Relaxed structures from a DFT study of these cases:
- trichloro(cyclopentadienyl)hafnium adsorbed on AlN(0001), with NH2 on three in four of the top Al atoms and NH3 on the rest
- the reaction N-H* + HfCpCl3 → N-Hf(C5H5)Cl2* + HCl (HfCpCl3 = trichloro(cyclopentadienyl)hafnium) on AlN(0001), with NH2 on three in four of the top Al atoms and NH3 on the rest
- the reaction N-H* + HfCpCl3 → N-HfCl3* + CpH (HfCpCl3 = trichloro(cyclopentadienyl)hafnium) on AlN(0001), with NH2 on three in four of the top Al atoms and NH3 on the rest

They can include metastable forms and reference structures, such as a clean host or a free molecule. Learned potentials proposed many of the starting structures, and made any amorphous part.

A slab (Al48C5Cl3H41HfN60), relaxed in r2SCAN+rVV10 with the first 57 atoms held:
158
Lattice="10.7517 0 0 -5.3759 9.3113 0 0 0 32.5" pbc="T T F"
H 1.787 0.009 6
H -0.886 1.552 6
H 1.786 3.095 6
H 7.163 3.113 6
H 4.49 4.656 6
H 1.787 6.216 6
H 7.163 6.199 6
H -0.885 7.759 6
H 1.787 9.303 6
N 7.169 0.002 7.022
N 4.48 1.552 7.023
N 9.854 1.552 7.022
N 1.793 3.106 7.022
N 7.169 3.103 7.022
N -0.896 4.656 7.023
N 4.478 4.656 7.022
N -3.583 6.209 7.023
N 1.793 6.206 7.022
N -0.897 7.76 7.023
N 4.48 7.759 7.023
N -3.583 9.31 7.023
Al 3.621 0.063 7.587
Al 0.896 1.552 7.617
Al 6.199 1.552 7.587
Al 3.62 3.04 7.587
Al -1.755 3.167 7.587
Al 0.823 4.656 7.587
Al 6.272 4.656 7.617
Al -1.755 6.144 7.587
Al 3.62 6.271 7.587
Al 0.896 7.76 7.617
Al 6.199 7.759 7.587
Al 3.621 9.248 7.587
N 3.584 0 9.482
N 8.96 0 9.482
N 0.896 1.552 9.482
N 6.272 1.552 9.482
N -1.792 3.104 9.482
N 3.584 3.104 9.482
N 0.896 4.656 9.482
N 6.272 4.656 9.482
N -1.792 6.208 9.482
N 3.584 6.208 9.482
N -4.48 7.759 9.482
N 0.896 7.759 9.482
Al 1.792 0 10.07
Al 7.168 0 10.07
Al -0.896 1.552 10.07
Al 4.48 1.552 10.07
Al 1.792 3.104 10.07
Al 7.168 3.104 10.07
Al -0.896 4.656 10.07
Al 4.48 4.656 10.07
Al -3.584 6.208 10.07
Al 1.792 6.208 10.07
Al -0.896 7.759 10.07
Al 4.48 7.759 10.07
N 1.791 0.006 11.948
N -0.889 1.552 11.948
N 7.165 3.109 11.947
N 7.164 6.204 11.948
N -0.891 7.758 11.948
N 1.789 9.306 11.947
N 4.478 1.553 11.957
N 1.79 3.102 11.954
N -0.894 4.657 11.957
N 4.482 4.654 11.954
N 1.792 6.21 11.954
N 4.48 7.758 11.957
Al 8.957 0.005 12.556
Al 0.898 1.553 12.584
Al 6.277 1.551 12.556
Al 3.579 3.107 12.571
Al 8.957 3.099 12.555
Al 0.902 4.657 12.571
Al 6.27 4.657 12.58
Al -1.796 6.212 12.559
Al 3.583 6.203 12.571
Al -4.474 7.762 12.558
Al 0.896 7.757 12.584
Al -1.793 9.304 12.56
N 8.958 0.008 14.432
N 6.279 1.55 14.431
N 8.956 3.099 14.432
N -1.802 6.211 14.438
N -4.473 7.767 14.437
N -1.79 9.3 14.438
N 0.9 1.555 14.465
N 3.578 3.1 14.46
N 0.897 4.662 14.459
N 6.269 4.657 14.46
N 3.59 6.205 14.459
N 0.896 7.755 14.464
Al 4.487 1.542 14.977
Al -0.906 4.654 14.975
Al 4.483 7.772 14.976
Al 1.798 0.007 15.074
Al 7.169 0.001 15.072
Al 9.854 1.552 15.072
Al 1.783 3.106 15.097
Al 7.17 3.102 15.065
Al 4.483 4.646 15.088
Al 1.8 6.214 15.094
Al 7.158 6.211 15.065
Al -0.893 7.75 15.074
N 7.111 0.005 16.932
N 1.879 0.066 16.935
N 4.516 1.447 16.91
N 9.878 1.502 16.932
N 7.18 3.142 16.932
N 1.656 3.15 16.944
N 4.532 4.525 16.935
N -0.988 4.658 16.914
N 7.073 6.242 16.933
N 1.888 6.301 16.936
N -0.881 7.642 16.937
N 4.539 7.858 16.912
H 5.36 0.911 17.194
H 3.655 0.965 17.223
H -0.073 2.054 17.242
H 6.275 3.548 17.191
H -1.868 4.193 17.198
H -0.966 5.643 17.232
H 5.381 7.356 17.235
H 1.809 8.343 17.235
H 4.577 8.86 17.186
H 1.105 0.576 17.345
H 7.152 2.217 17.348
H 4.567 2.377 17.324
H -0.193 4.134 17.288
H 7.023 5.298 17.302
H -2.829 6.617 17.344
H 3.699 7.438 17.312
H -0.053 8.066 17.341
H 7.901 0.451 17.384
H 9.088 1.956 17.378
H 1.801 4.045 17.393
H 3.704 4.194 17.409
H 2.601 5.787 17.431
H -1.641 8.154 17.374
H -3.56 8.461 17.366
H 2.043 2.426 17.534
H 4.946 5.258 17.496
H 1.07 6.37 17.525
H 7.249 3.864 19.253
H 6.78 6.483 19.515
Cl 3.649 6.259 20.028
Cl 4.28 2.597 20.148
C 7.148 4.399 20.19
C 6.904 5.785 20.33
Hf 4.885 4.619 21.165
C 7.202 3.834 21.49
H 7.348 2.788 21.717
C 6.801 6.076 21.713
H 6.59 7.044 22.143
C 6.999 4.871 22.43
Cl 3.869 4.524 23.265
H 6.96 4.759 23.502

A slab (Al48C5Cl3H41HfN60), relaxed in r2SCAN+rVV10 with the first 57 atoms held:
158
Lattice="10.7517 0 0 -5.3759 9.3113 0 0 0 32.5" pbc="T T F"
H 1.787 0.009 6
H -0.886 1.552 6
H 1.786 3.095 6
H 7.163 3.113 6
H 4.49 4.656 6
H 1.787 6.216 6
H 7.163 6.199 6
H -0.885 7.759 6
H 1.787 9.303 6
N 7.169 0.002 7.022
N 4.48 1.552 7.023
N 9.854 1.552 7.022
N 1.793 3.106 7.022
N 7.169 3.103 7.022
N -0.896 4.656 7.023
N 4.478 4.656 7.022
N -3.583 6.209 7.023
N 1.793 6.206 7.022
N -0.897 7.76 7.023
N 4.48 7.759 7.023
N -3.583 9.31 7.023
Al 3.621 0.063 7.587
Al 0.896 1.552 7.617
Al 6.199 1.552 7.587
Al 3.62 3.04 7.587
Al -1.755 3.167 7.587
Al 0.823 4.656 7.587
Al 6.272 4.656 7.617
Al -1.755 6.144 7.587
Al 3.62 6.271 7.587
Al 0.896 7.76 7.617
Al 6.199 7.759 7.587
Al 3.621 9.248 7.587
N 3.584 0 9.482
N 8.96 0 9.482
N 0.896 1.552 9.482
N 6.272 1.552 9.482
N -1.792 3.104 9.482
N 3.584 3.104 9.482
N 0.896 4.656 9.482
N 6.272 4.656 9.482
N -1.792 6.208 9.482
N 3.584 6.208 9.482
N -4.48 7.759 9.482
N 0.896 7.759 9.482
Al 1.792 0 10.07
Al 7.168 0 10.07
Al -0.896 1.552 10.07
Al 4.48 1.552 10.07
Al 1.792 3.104 10.07
Al 7.168 3.104 10.07
Al -0.896 4.656 10.07
Al 4.48 4.656 10.07
Al -3.584 6.208 10.07
Al 1.792 6.208 10.07
Al -0.896 7.759 10.07
Al 4.48 7.759 10.07
N 1.791 0.007 11.946
N 7.162 6.204 11.945
N -0.889 7.757 11.946
N -0.893 1.548 11.951
N 4.481 1.554 11.957
N 1.786 3.103 11.951
N 7.169 3.109 11.952
N -0.894 4.654 11.957
N 4.483 4.652 11.95
N 1.794 6.213 11.951
N 4.478 7.759 11.958
N 1.788 9.31 11.951
Al 8.954 0.003 12.569
Al 0.895 1.554 12.582
Al 6.279 1.556 12.566
Al 3.576 3.108 12.566
Al 8.961 3.096 12.567
Al 0.903 4.662 12.567
Al 6.27 4.655 12.582
Al -1.798 6.21 12.552
Al 3.585 6.199 12.567
Al -4.474 7.762 12.554
Al 0.899 7.759 12.582
Al -1.792 9.305 12.552
N 6.275 1.563 14.45
N -1.804 6.21 14.426
N -4.47 7.768 14.43
N -1.789 9.301 14.427
N 0.895 1.553 14.46
N -1.781 3.094 14.451
N 3.564 3.1 14.451
N 0.902 4.675 14.452
N 6.27 4.656 14.46
N 3.597 6.193 14.451
N 0.899 7.759 14.461
N 3.572 9.308 14.455
Al 4.476 1.548 14.966
Al -0.899 4.663 14.972
Al 4.489 7.757 14.972
Al 1.802 0.006 15.059
Al 7.154 0.006 15.092
Al 9.859 1.537 15.093
Al 1.768 3.111 15.083
Al 7.179 3.114 15.086
Al 4.486 4.633 15.088
Al 1.81 6.224 15.087
Al 7.161 6.212 15.065
Al -0.897 7.747 15.055
N 6.999 0.046 16.939
N 1.871 0.074 16.929
N 9.896 1.376 16.938
N 4.429 1.473 16.901
N 1.576 3.153 16.922
N 7.302 3.219 16.922
N 4.53 4.446 16.924
N -0.939 4.743 16.904
N 7.05 6.236 16.928
N 1.947 6.358 16.931
N -0.852 7.641 16.917
N 4.574 7.741 16.904
H 1.017 0.543 17.232
H 5.224 0.898 17.208
H 3.531 1.026 17.171
H -1.838 4.35 17.213
H 7.056 5.268 17.246
H -0.87 5.743 17.182
H 5.408 7.181 17.182
H -0.026 8.165 17.207
H 4.676 8.713 17.221
H 4.516 2.426 17.269
H -0.163 4.185 17.271
H 3.704 7.339 17.267
H -3.581 8.46 17.341
H 9.059 1.109 17.435
H 7.958 2.636 17.42
H 1.799 4.012 17.405
H 3.693 4.171 17.417
H 2.585 5.731 17.402
H -2.904 6.646 17.4
H -1.623 8.113 17.375
H 1.981 8.559 17.45
H 7.181 0.897 17.45
H -0.344 2.072 17.464
H 1.879 2.383 17.501
H 6.454 3.314 17.465
H 5.064 5.065 17.52
H 1.117 6.469 17.5
H 2.788 0.2 19.176
H -0.074 8.6 19.448
Cl 6.678 2.078 20.114
Cl 3.177 3.346 20.101
C -2.081 9.302 20.11
C -0.759 8.822 20.253
Hf 4.598 1.811 21.161
C 2.76 0.183 21.41
H 1.776 0.567 21.636
C -0.474 8.722 21.639
H 0.464 8.41 22.073
C -1.629 9.125 22.353
Cl 4.921 2.709 23.293
H -1.723 9.18 23.425

A slab (Al48C5Cl3H41HfN60), relaxed in r2SCAN+rVV10 with the first 57 atoms held:
158
Lattice="10.7517 0 0 -5.3759 9.3113 0 0 0 32.5" pbc="T T F"
H 1.787 0.009 6
H -0.886 1.552 6
H 1.786 3.095 6
H 7.163 3.113 6
H 4.49 4.656 6
H 1.787 6.216 6
H 7.163 6.199 6
H -0.885 7.759 6
H 1.787 9.303 6
N 7.169 0.002 7.022
N 4.48 1.552 7.023
N 9.854 1.552 7.022
N 1.793 3.106 7.022
N 7.169 3.103 7.022
N -0.896 4.656 7.023
N 4.478 4.656 7.022
N -3.583 6.209 7.023
N 1.793 6.206 7.022
N -0.897 7.76 7.023
N 4.48 7.759 7.023
N -3.583 9.31 7.023
Al 3.621 0.063 7.587
Al 0.896 1.552 7.617
Al 6.199 1.552 7.587
Al 3.62 3.04 7.587
Al -1.755 3.167 7.587
Al 0.823 4.656 7.587
Al 6.272 4.656 7.617
Al -1.755 6.144 7.587
Al 3.62 6.271 7.587
Al 0.896 7.76 7.617
Al 6.199 7.759 7.587
Al 3.621 9.248 7.587
N 3.584 0 9.482
N 8.96 0 9.482
N 0.896 1.552 9.482
N 6.272 1.552 9.482
N -1.792 3.104 9.482
N 3.584 3.104 9.482
N 0.896 4.656 9.482
N 6.272 4.656 9.482
N -1.792 6.208 9.482
N 3.584 6.208 9.482
N -4.48 7.759 9.482
N 0.896 7.759 9.482
Al 1.792 0 10.07
Al 7.168 0 10.07
Al -0.896 1.552 10.07
Al 4.48 1.552 10.07
Al 1.792 3.104 10.07
Al 7.168 3.104 10.07
Al -0.896 4.656 10.07
Al 4.48 4.656 10.07
Al -3.584 6.208 10.07
Al 1.792 6.208 10.07
Al -0.896 7.759 10.07
Al 4.48 7.759 10.07
N 1.79 0.007 11.946
N 7.163 6.203 11.946
N -0.889 7.757 11.946
N -0.893 1.549 11.952
N 4.481 1.554 11.958
N 1.786 3.103 11.95
N 7.169 3.108 11.951
N -0.895 4.654 11.958
N 4.484 4.652 11.95
N 1.793 6.213 11.951
N 4.478 7.759 11.958
N 1.788 9.309 11.952
Al 8.953 0.002 12.569
Al 0.895 1.554 12.581
Al 6.28 1.556 12.566
Al 3.575 3.108 12.564
Al 8.96 3.097 12.568
Al 0.902 4.662 12.566
Al 6.272 4.654 12.582
Al -1.797 6.212 12.554
Al 3.585 6.199 12.566
Al -4.475 7.762 12.553
Al 0.898 7.76 12.584
Al -1.792 9.304 12.55
N 3.562 3.1 14.448
N -1.803 6.212 14.429
N -4.471 7.767 14.429
N -1.79 9.298 14.425
N 0.896 1.554 14.46
N 6.277 1.564 14.45
N -1.782 3.095 14.453
N 0.901 4.675 14.451
N 6.272 4.655 14.46
N 3.597 6.193 14.45
N 0.898 7.76 14.464
N 3.572 9.306 14.454
Al 4.476 1.546 14.957
Al -0.899 4.665 14.971
Al 4.488 7.755 14.973
Al 1.801 0.003 15.055
Al 7.154 0.006 15.097
Al 9.859 1.537 15.088
Al 1.768 3.112 15.084
Al 7.179 3.114 15.092
Al 4.486 4.632 15.082
Al 1.81 6.224 15.087
Al 7.161 6.212 15.065
Al -0.896 7.75 15.064
N 1.86 0.079 16.924
N 7.005 0.056 16.941
N 9.892 1.373 16.934
N 4.418 1.473 16.883
N 1.575 3.144 16.93
N 7.303 3.219 16.933
N 4.541 4.44 16.918
N -0.934 4.749 16.904
N 7.051 6.234 16.926
N 1.943 6.356 16.927
N -0.862 7.645 16.928
N 4.571 7.736 16.906
H 3.518 1.028 17.149
H 0.99 0.53 17.213
H 5.202 0.896 17.211
H -1.829 4.349 17.216
H 7.063 5.266 17.246
H -0.873 5.752 17.179
H 5.406 7.179 17.184
H -0.037 8.151 17.247
H 4.67 8.706 17.229
H 4.508 2.424 17.254
H -0.15 4.2 17.268
H 3.701 7.332 17.266
H 9.046 1.097 17.41
H 7.957 2.627 17.422
H 1.825 3.982 17.436
H 3.694 4.205 17.414
H 2.577 5.736 17.411
H -2.9 6.647 17.392
H -1.632 8.118 17.387
H -3.569 8.472 17.355
H 7.146 0.913 17.455
H -0.371 2.087 17.459
H 1.875 2.342 17.47
H 6.451 3.308 17.473
H 5.077 5.072 17.498
H 1.122 6.485 17.502
H 1.959 8.576 17.478
H 2.539 0.662 19.128
H 0.747 2.436 20.019
Cl 5.612 2.182 20.054
Cl 2.871 4.725 20.076
C 2.372 0.925 20.166
C 1.413 1.851 20.636
Hf 3.645 2.797 21.17
C 3.057 0.399 21.292
H -1.514 8.992 21.258
C 1.515 1.913 22.047
C 2.526 1.005 22.452
H 0.941 2.554 22.7
Cl 4.379 3.597 23.237
H 2.853 0.837 23.466

A slab (Al48C5Cl3H41HfN60), relaxed in r2SCAN+rVV10 with the first 57 atoms held:
158
Lattice="10.7517 0 0 -5.3759 9.3113 0 0 0 32.5" pbc="T T F"
H 1.787 0.009 6
H -0.886 1.552 6
H 1.786 3.095 6
H 7.163 3.113 6
H 4.49 4.656 6
H 1.787 6.216 6
H 7.163 6.199 6
H -0.885 7.759 6
H 1.787 9.303 6
N 7.169 0.002 7.022
N 4.48 1.552 7.023
N 9.854 1.552 7.022
N 1.793 3.106 7.022
N 7.169 3.103 7.022
N -0.896 4.656 7.023
N 4.478 4.656 7.022
N -3.583 6.209 7.023
N 1.793 6.206 7.022
N -0.897 7.76 7.023
N 4.48 7.759 7.023
N -3.583 9.31 7.023
Al 3.621 0.063 7.587
Al 0.896 1.552 7.617
Al 6.199 1.552 7.587
Al 3.62 3.04 7.587
Al -1.755 3.167 7.587
Al 0.823 4.656 7.587
Al 6.272 4.656 7.617
Al -1.755 6.144 7.587
Al 3.62 6.271 7.587
Al 0.896 7.76 7.617
Al 6.199 7.759 7.587
Al 3.621 9.248 7.587
N 3.584 0 9.482
N 8.96 0 9.482
N 0.896 1.552 9.482
N 6.272 1.552 9.482
N -1.792 3.104 9.482
N 3.584 3.104 9.482
N 0.896 4.656 9.482
N 6.272 4.656 9.482
N -1.792 6.208 9.482
N 3.584 6.208 9.482
N -4.48 7.759 9.482
N 0.896 7.759 9.482
Al 1.792 0 10.07
Al 7.168 0 10.07
Al -0.896 1.552 10.07
Al 4.48 1.552 10.07
Al 1.792 3.104 10.07
Al 7.168 3.104 10.07
Al -0.896 4.656 10.07
Al 4.48 4.656 10.07
Al -3.584 6.208 10.07
Al 1.792 6.208 10.07
Al -0.896 7.759 10.07
Al 4.48 7.759 10.07
N 1.791 0.007 11.946
N 7.163 6.203 11.946
N -0.889 7.757 11.945
N -0.893 1.549 11.952
N 4.481 1.554 11.957
N 1.787 3.103 11.95
N 7.169 3.108 11.951
N -0.895 4.655 11.958
N 4.484 4.652 11.951
N 1.794 6.212 11.95
N 4.478 7.759 11.958
N 1.787 9.31 11.952
Al 8.953 0.004 12.566
Al 0.895 1.554 12.582
Al 6.278 1.557 12.567
Al 3.576 3.107 12.566
Al 8.96 3.097 12.569
Al 0.903 4.661 12.567
Al 6.271 4.654 12.581
Al -1.797 6.212 12.554
Al 3.585 6.199 12.566
Al -4.474 7.762 12.552
Al 0.898 7.759 12.583
Al -1.791 9.305 12.552
N -1.804 6.212 14.43
N -4.472 7.767 14.428
N -1.788 9.3 14.426
N 0.895 1.554 14.461
N 6.275 1.566 14.451
N -1.782 3.096 14.454
N 3.564 3.099 14.45
N 0.902 4.674 14.451
N 6.272 4.655 14.46
N 3.597 6.192 14.45
N 0.897 7.757 14.461
N 3.573 9.308 14.451
Al 4.475 1.546 14.972
Al -0.897 4.665 14.972
Al 4.486 7.757 14.967
Al 1.803 0.005 15.056
Al 7.153 0.004 15.088
Al 9.858 1.537 15.091
Al 1.769 3.111 15.086
Al 7.18 3.114 15.092
Al 4.487 4.631 15.082
Al 1.81 6.223 15.087
Al 7.158 6.213 15.06
Al -0.896 7.752 15.066
N 1.87 0.093 16.918
N 7.001 0.062 16.925
N 9.901 1.383 16.938
N 4.425 1.475 16.904
N 1.585 3.161 16.93
N 7.303 3.226 16.937
N 4.548 4.444 16.921
N -0.926 4.746 16.905
N 7.068 6.242 16.931
N 1.94 6.359 16.925
N -0.864 7.649 16.929
N 4.572 7.751 16.903
H 1.003 0.546 17.208
H 5.216 0.896 17.215
H 3.527 1.033 17.186
H -1.819 4.346 17.221
H 7.088 5.268 17.237
H -0.861 5.747 17.184
H 5.409 7.199 17.176
H -0.03 8.141 17.246
H 4.67 8.727 17.213
H 4.517 2.429 17.268
H -0.142 4.194 17.266
H -2.84 6.636 17.337
H 3.704 7.348 17.269
H 7.177 0.925 17.416
H 9.073 1.113 17.448
H 7.954 2.633 17.431
H 1.814 4.024 17.403
H 3.691 4.224 17.407
H 2.582 5.773 17.436
H -1.62 8.138 17.395
H -3.537 8.496 17.368
H -0.34 2.09 17.452
H 1.902 2.384 17.495
H 6.444 3.315 17.465
H 5.071 5.092 17.494
H 1.129 6.527 17.505
H 1.971 8.597 17.473
H 6.577 7.007 19.204
H 0.764 0.331 19.48
Cl 8.388 0.15 20.103
Cl 3.64 5.789 20.083
C -4.253 7.548 20.14
C -4.485 8.934 20.286
Hf 4.257 7.781 21.158
C 6.572 6.98 21.438
H 6.714 5.933 21.661
C -4.563 9.224 21.671
H 0.614 0.881 22.106
C -4.357 8.017 22.383
Cl 3.285 7.608 23.275
H -4.377 7.904 23.455

A slab (Al48C5Cl3H41HfN60), relaxed in r2SCAN+rVV10 with the first 57 atoms held:
158
Lattice="10.7517 0 0 -5.3759 9.3113 0 0 0 32.5" pbc="T T F"
H 1.787 0.009 6
H -0.886 1.552 6
H 1.786 3.095 6
H 7.163 3.113 6
H 4.49 4.656 6
H 1.787 6.216 6
H 7.163 6.199 6
H -0.885 7.759 6
H 1.787 9.303 6
N 7.169 0.002 7.022
N 4.48 1.552 7.023
N 9.854 1.552 7.022
N 1.793 3.106 7.022
N 7.169 3.103 7.022
N -0.896 4.656 7.023
N 4.478 4.656 7.022
N -3.583 6.209 7.023
N 1.793 6.206 7.022
N -0.897 7.76 7.023
N 4.48 7.759 7.023
N -3.583 9.31 7.023
Al 3.621 0.063 7.587
Al 0.896 1.552 7.617
Al 6.199 1.552 7.587
Al 3.62 3.04 7.587
Al -1.755 3.167 7.587
Al 0.823 4.656 7.587
Al 6.272 4.656 7.617
Al -1.755 6.144 7.587
Al 3.62 6.271 7.587
Al 0.896 7.76 7.617
Al 6.199 7.759 7.587
Al 3.621 9.248 7.587
N 3.584 0 9.482
N 8.96 0 9.482
N 0.896 1.552 9.482
N 6.272 1.552 9.482
N -1.792 3.104 9.482
N 3.584 3.104 9.482
N 0.896 4.656 9.482
N 6.272 4.656 9.482
N -1.792 6.208 9.482
N 3.584 6.208 9.482
N -4.48 7.759 9.482
N 0.896 7.759 9.482
Al 1.792 0 10.07
Al 7.168 0 10.07
Al -0.896 1.552 10.07
Al 4.48 1.552 10.07
Al 1.792 3.104 10.07
Al 7.168 3.104 10.07
Al -0.896 4.656 10.07
Al 4.48 4.656 10.07
Al -3.584 6.208 10.07
Al 1.792 6.208 10.07
Al -0.896 7.759 10.07
Al 4.48 7.759 10.07
N 1.79 0.007 11.946
N 7.162 6.204 11.946
N -0.889 7.757 11.946
N -0.892 1.549 11.952
N 4.481 1.554 11.958
N 1.786 3.103 11.95
N 7.169 3.109 11.952
N -0.895 4.654 11.957
N 4.484 4.652 11.95
N 1.795 6.212 11.95
N 4.478 7.759 11.958
N 1.789 9.31 11.951
Al 8.954 0.003 12.569
Al 0.895 1.554 12.583
Al 6.279 1.556 12.566
Al 3.576 3.108 12.565
Al 8.96 3.097 12.567
Al 0.903 4.661 12.564
Al 6.27 4.655 12.583
Al -1.798 6.211 12.552
Al 3.586 6.199 12.567
Al -4.474 7.763 12.556
Al 0.899 7.759 12.58
Al -1.793 9.305 12.552
N 6.277 1.565 14.449
N 3.564 3.102 14.45
N 0.901 4.674 14.448
N -1.804 6.211 14.427
N -4.47 7.77 14.433
N -1.789 9.3 14.428
N 0.896 1.553 14.462
N -1.782 3.095 14.45
N 6.27 4.656 14.462
N 3.598 6.194 14.451
N 0.899 7.758 14.458
N 3.572 9.308 14.453
Al 4.476 1.548 14.961
Al -0.899 4.664 14.967
Al 4.487 7.758 14.976
Al 1.801 0.006 15.065
Al 7.154 0.005 15.09
Al 9.858 1.538 15.092
Al 1.768 3.111 15.082
Al 7.18 3.114 15.089
Al 4.485 4.634 15.088
Al 1.81 6.223 15.082
Al 7.16 6.213 15.066
Al -0.894 7.748 15.054
N 1.88 0.092 16.935
N 6.996 0.059 16.931
N 9.891 1.383 16.936
N 4.417 1.484 16.89
N 1.578 3.174 16.925
N 7.301 3.228 16.929
N 4.533 4.451 16.93
N -0.941 4.749 16.9
N 7.047 6.238 16.929
N 1.937 6.353 16.918
N -0.862 7.652 16.922
N 4.578 7.756 16.908
H 1.036 0.575 17.244
H 5.203 0.907 17.214
H 3.512 1.04 17.154
H -1.841 4.355 17.206
H -0.873 5.751 17.169
H 5.408 7.192 17.188
H -0.04 8.176 17.226
H 4.691 8.729 17.219
H 4.509 2.435 17.26
H -0.163 4.194 17.268
H 7.069 5.271 17.25
H 3.707 7.369 17.282
H -1.641 8.15 17.338
H 7.15 0.923 17.429
H 9.058 1.107 17.433
H 7.947 2.634 17.428
H 1.788 4.057 17.371
H 3.682 4.208 17.416
H 2.598 5.783 17.425
H -2.914 6.666 17.397
H -3.567 8.496 17.383
H -0.352 2.081 17.464
H 1.898 2.42 17.517
H 6.445 3.322 17.46
H 5.067 5.088 17.507
H 1.139 6.536 17.51
H 1.971 8.594 17.477
H 3.356 0.175 19.286
H -0.978 7.03 19.444
Cl 6.056 1.929 20.017
Cl 2.094 7.776 20.16
C -1.773 8.96 20.198
C -1.237 7.655 20.286
Hf 0.507 9.192 21.144
C 3.453 0.151 21.516
C -1.054 7.35 21.659
H 3.091 1.134 21.78
H -0.636 6.436 22.054
C -1.491 8.462 22.418
Cl 6.796 0.338 23.245
H -1.461 8.548 23.492

A slab (Al48C5Cl3H41HfN60), relaxed in r2SCAN+rVV10 with the first 57 atoms held:
158
Lattice="10.7517 0 0 -5.3759 9.3113 0 0 0 32.5" pbc="T T F"
H 1.787 0.009 6
H -0.886 1.552 6
H 1.786 3.095 6
H 7.163 3.113 6
H 4.49 4.656 6
H 1.787 6.216 6
H 7.163 6.199 6
H -0.885 7.759 6
H 1.787 9.303 6
N 7.169 0.002 7.022
N 4.48 1.552 7.023
N 9.854 1.552 7.022
N 1.793 3.106 7.022
N 7.169 3.103 7.022
N -0.896 4.656 7.023
N 4.478 4.656 7.022
N -3.583 6.209 7.023
N 1.793 6.206 7.022
N -0.897 7.76 7.023
N 4.48 7.759 7.023
N -3.583 9.31 7.023
Al 3.621 0.063 7.587
Al 0.896 1.552 7.617
Al 6.199 1.552 7.587
Al 3.62 3.04 7.587
Al -1.755 3.167 7.587
Al 0.823 4.656 7.587
Al 6.272 4.656 7.617
Al -1.755 6.144 7.587
Al 3.62 6.271 7.587
Al 0.896 7.76 7.617
Al 6.199 7.759 7.587
Al 3.621 9.248 7.587
N 3.584 0 9.482
N 8.96 0 9.482
N 0.896 1.552 9.482
N 6.272 1.552 9.482
N -1.792 3.104 9.482
N 3.584 3.104 9.482
N 0.896 4.656 9.482
N 6.272 4.656 9.482
N -1.792 6.208 9.482
N 3.584 6.208 9.482
N -4.48 7.759 9.482
N 0.896 7.759 9.482
Al 1.792 0 10.07
Al 7.168 0 10.07
Al -0.896 1.552 10.07
Al 4.48 1.552 10.07
Al 1.792 3.104 10.07
Al 7.168 3.104 10.07
Al -0.896 4.656 10.07
Al 4.48 4.656 10.07
Al -3.584 6.208 10.07
Al 1.792 6.208 10.07
Al -0.896 7.759 10.07
Al 4.48 7.759 10.07
N 1.791 0.006 11.945
N 7.163 6.203 11.946
N -0.889 7.757 11.946
N -0.893 1.549 11.952
N 4.481 1.554 11.958
N 1.786 3.103 11.95
N 7.169 3.109 11.952
N -0.895 4.654 11.958
N 4.484 4.652 11.95
N 1.794 6.213 11.951
N 4.478 7.759 11.958
N 1.788 9.31 11.951
Al 8.953 0.003 12.569
Al 0.895 1.553 12.58
Al 6.279 1.556 12.567
Al 3.576 3.108 12.564
Al 8.96 3.097 12.568
Al 0.902 4.662 12.566
Al 6.271 4.655 12.583
Al -1.798 6.211 12.554
Al 3.585 6.199 12.568
Al -4.474 7.762 12.554
Al 0.898 7.76 12.583
Al -1.792 9.304 12.551
N 3.564 3.101 14.448
N 0.901 4.676 14.45
N -1.804 6.212 14.429
N -4.471 7.768 14.43
N -1.789 9.299 14.426
N 0.896 1.552 14.458
N 6.277 1.564 14.451
N -1.782 3.096 14.453
N 6.271 4.655 14.462
N 3.596 6.193 14.452
N 0.898 7.76 14.462
N 3.572 9.307 14.454
Al 4.475 1.547 14.96
Al -0.899 4.665 14.972
Al 4.488 7.756 14.974
Al 1.802 0.004 15.058
Al 7.154 0.006 15.095
Al 9.859 1.537 15.088
Al 1.767 3.112 15.077
Al 7.179 3.114 15.092
Al 4.485 4.632 15.086
Al 1.809 6.224 15.088
Al 7.16 6.213 15.066
Al -0.895 7.75 15.061
N 1.868 0.09 16.926
N 7.001 0.055 16.938
N 9.896 1.378 16.935
N 4.417 1.476 16.889
N 1.574 3.146 16.92
N 7.298 3.22 16.933
N 4.535 4.444 16.924
N -0.937 4.753 16.905
N 7.046 6.235 16.928
N 1.941 6.358 16.929
N -0.865 7.647 16.926
N 4.573 7.743 16.906
H 1.004 0.551 17.217
H 5.204 0.898 17.211
H 3.514 1.032 17.155
H -1.834 4.356 17.215
H 7.06 5.268 17.247
H -0.877 5.756 17.179
H 5.407 7.182 17.184
H -0.044 8.159 17.246
H 4.678 8.713 17.227
H 4.51 2.428 17.257
H -0.157 4.206 17.279
H 3.702 7.343 17.269
H 7.154 0.914 17.445
H 9.049 1.112 17.416
H -0.369 2.104 17.445
H 7.95 2.635 17.433
H 1.812 3.994 17.415
H 3.687 4.204 17.418
H 2.577 5.742 17.414
H -2.912 6.654 17.398
H -1.644 8.122 17.366
H -3.564 8.491 17.371
H 1.91 2.359 17.458
H 6.444 3.317 17.468
H 5.069 5.076 17.506
H 1.119 6.489 17.503
H 1.962 8.576 17.472
H 3.336 0.11 19.345
H 1.171 1.673 19.482
Cl 5.682 2.296 20.077
Cl 2.66 4.485 20.08
C 2.879 0.473 20.252
C 1.736 1.299 20.323
Hf 3.64 2.649 21.165
C 3.331 0.236 21.575
C 1.48 1.577 21.69
H -1.174 8.97 21.851
H 0.689 2.205 22.072
C 2.458 0.907 22.463
Cl 4.253 3.505 23.249
H 2.545 0.937 23.538
